Relaxed surfaces of Ga3Al5O12 (R3)

Miller indices refer to the conventional cell with roughly a = 4.8 Å, c = 26.3 Å. A slab's termination, or an adsorbate's site, needn't be the most stable one. Unless it was free, the lattice is the bulk crystal's, which may come from another functional.

A (0001) slab (10 Al, 6 Ga and 24 O atoms), relaxed in r2SCAN with the first 20 atoms held:
40
Lattice="4.8446 0 0 -2.4223 4.1955 0 0 0 30.91" pbc="T T F"
Al 2.422 1.399 11.33
O 1.474 0.071 12.214
O 4.046 1.241 12.214
O 1.746 2.883 12.214
Ga 0 2.797 12.981
Al 0 0 13.52
O 0.677 1.486 14.418
O -1.474 2.866 14.418
O 0.797 4.039 14.418
Ga 2.422 1.399 15.173
Al 0 2.797 15.737
O 1.686 0.083 16.622
O 3.93 1.419 16.622
O 1.651 2.694 16.622
Al 0 0 17.417
Al 2.422 1.399 17.875
O 3.39 0.066 18.766
O 0.785 1.227 18.766
O 3.092 2.903 18.766
Ga 0 2.797 19.526
Al 0 0 7.699
O -0.814 1.483 7.835
O 1.545 2.749 7.835
O -0.731 4.159 7.835
Al 2.422 1.399 8.692
Al 0 2.797 8.952
O 3.113 0.09 9.963
O 0.944 1.455 9.963
O 3.21 2.651 9.963
Ga 0 0 10.828
Al 0 0 20.116
O -0.702 1.474 20.974
O 1.497 2.851 20.974
O -0.795 4.066 20.974
Ga 2.422 1.399 21.98
Al 0 2.797 22.232
O 3.089 0.001 23.175
O 0.879 1.52 23.175
O 3.299 2.674 23.175
Ga 0 0 23.341

A (10-14) slab (15 Al, 9 Ga and 36 O atoms), relaxed in r2SCAN with the first 20 atoms held:
60
Lattice="4.8446 0 0 0 10.3997 0 0 0 23.2253" pbc="T T F"
O 1.651 4.375 10.507
O 0.797 1.793 10.558
O 0.785 6.971 10.591
O 1.624 9.582 10.566
Al 2.422 0.952 10.909
Al 0 3.573 10.896
Al 2.422 6.128 10.925
Al 0 8.753 10.909
O 3.37 2.424 11.547
O 3.93 5.061 11.582
O 3.39 7.595 11.569
O 3.897 10.212 11.553
Al 0 6.494 12.35
Ga 0 1.25 12.378
Ga 2.422 3.85 12.378
Ga 2.422 9.024 12.395
O 1.746 0.556 12.718
O 0.677 3.166 12.711
O 1.686 5.779 12.708
O 0.67 8.326 12.715
O 4.044 2.224 7.075
O 3.248 4.809 7.114
O 4.02 7.413 7.065
O 3.273 10.031 7.065
Al 2.585 1.285 7.491
Al 4.709 3.865 7.512
Al 2.574 6.468 7.473
Al 4.708 9.06 7.471
O 0.977 0.159 7.902
O 0.987 5.336 7.949
O 1.467 7.949 7.904
O 1.501 2.798 7.972
Ga 0.042 1.585 8.782
Al 2.414 4.243 8.764
Ga 0.024 6.77 8.793
Ga 2.407 9.387 8.773
O 3.118 0.938 9.237
O 4.097 3.575 9.241
O 3.094 6.117 9.233
O 4.169 8.734 9.23
O 4.064 6.613 14.014
O 4.039 1.439 14.084
O 3.226 4.043 14.081
O 3.23 9.226 14.081
Al 2.399 0.629 14.47
Al 0.026 3.219 14.473
Al 2.393 5.829 14.451
Al 0.032 8.393 14.472
O 1.489 2.095 15.189
O 0.933 4.706 15.186
O 1.52 7.335 15.19
O 0.97 9.867 15.197
Al 2.575 8.78 15.75
Ga 4.69 6.163 15.836
Ga 4.701 0.933 15.866
Ga 2.568 3.56 15.866
O 3.108 0.078 16.229
O 4.096 7.94 16.184
O 4.176 2.729 16.263
O 3.088 5.346 16.253

A (2-1-13) slab (25 Al, 15 Ga and 60 O atoms), relaxed in r2SCAN with the first 33 atoms held:
100
Lattice="8.3911 0 0 -1.3985 9.0955 0 0 0 25.7155" pbc="T T F"
Al 4.196 3.781 11.046
Al 6.993 3.34 11.167
O 5.7 4.818 11.454
Al 1.399 1.72 11.615
O -0.172 4.848 11.565
O 1.469 7.167 11.64
O 2.863 4.897 11.741
Ga 4.196 1.176 11.765
O 6.836 7.207 11.784
O 4.282 7.239 11.902
Al 5.594 8.679 12.205
Ga 0 8.159 12.349
O 0.087 0.629 12.619
O 2.641 0.661 12.734
O 4.216 2.975 12.832
Al 2.797 6.568 12.789
O 5.663 0.701 12.88
Ga 5.594 6.017 12.941
O 1.295 3.013 12.971
O 7.075 3.022 13.005
Al 0 4.426 13.38
Al 2.797 3.985 13.502
O 1.504 5.463 13.789
Al 5.594 2.365 13.95
O 4.024 5.493 13.9
O 5.665 7.812 13.974
Ga 0 1.822 14.1
O 7.059 5.542 14.076
O 2.64 7.852 14.118
O 0.086 7.884 14.237
Al 2.797 0.228 14.54
Ga 4.196 8.804 14.684
O 4.283 1.274 14.954
O 1.357 6.032 6.862
O 6.675 5.744 7.098
O 4.198 5.825 7.271
O 6.993 8.161 7.548
Ga -0.139 6.69 7.569
Al 5.495 7.14 7.57
Ga 4.041 0.038 7.786
Al 2.59 5.599 7.979
O 4.313 8.492 7.985
O 1.064 8.465 8.131
O 4.415 1.75 8.203
O 1.513 1.974 8.221
Ga 5.563 4.773 8.284
O 7.421 1.682 8.403
Ga 0.531 0.427 8.672
Al 2.977 2.673 8.927
Al 0.133 3.045 8.911
O 1.586 4.266 8.989
O 4.086 4.092 9.21
Al 5.971 1.172 9.305
O 7.072 4.2 9.357
O 5.618 6.501 9.356
O 2.636 6.629 9.463
O 0.053 6.56 9.555
Al 1.314 7.98 9.917
Ga 4.196 7.589 10.058
O 2.811 9.064 10.226
O 1.415 0.09 10.432
O 5.379 9.058 10.4
Al 6.987 5.928 10.459
O 0.113 2.491 10.618
Ga 1.397 5.347 10.578
O 2.918 2.382 10.714
O 5.542 2.354 10.664
O 6.806 1.311 15.047
O 1.397 1.193 15.13
Ga 1.39 6.676 15.219
Al 6.963 7.287 15.174
O 0.049 3.598 15.302
O 3.025 3.693 15.298
O 5.603 3.692 15.491
Al 7.107 4.754 15.746
Al 4.187 5.056 15.678
O 5.717 6.098 16.13
O -0.133 6.21 16.231
O 2.855 6.217 16.326
Ga 3.588 2.288 16.399
O 1.451 8.609 16.399
O 6.728 8.436 16.62
O 4.206 8.593 16.578
Al 6.699 0.899 16.812
Ga 1.206 0.523 16.889
Al 0.584 3.187 17.159
Al 2.796 7.827 17.389
O 8.096 1.669 17.541
O 5.274 1.882 17.489
O 2.134 2.069 17.473
Al 5.669 3.545 17.468
O 7.265 4.195 17.516
O 4.16 4.384 17.609
Ga 5.74 7.019 17.812
O 1.296 4.548 18.074
Al 2.827 5.516 18.1
Al 0.138 5.987 18.079
O 1.622 6.931 18.444
O 4.04 6.924 18.491
O 7.131 6.642 18.843
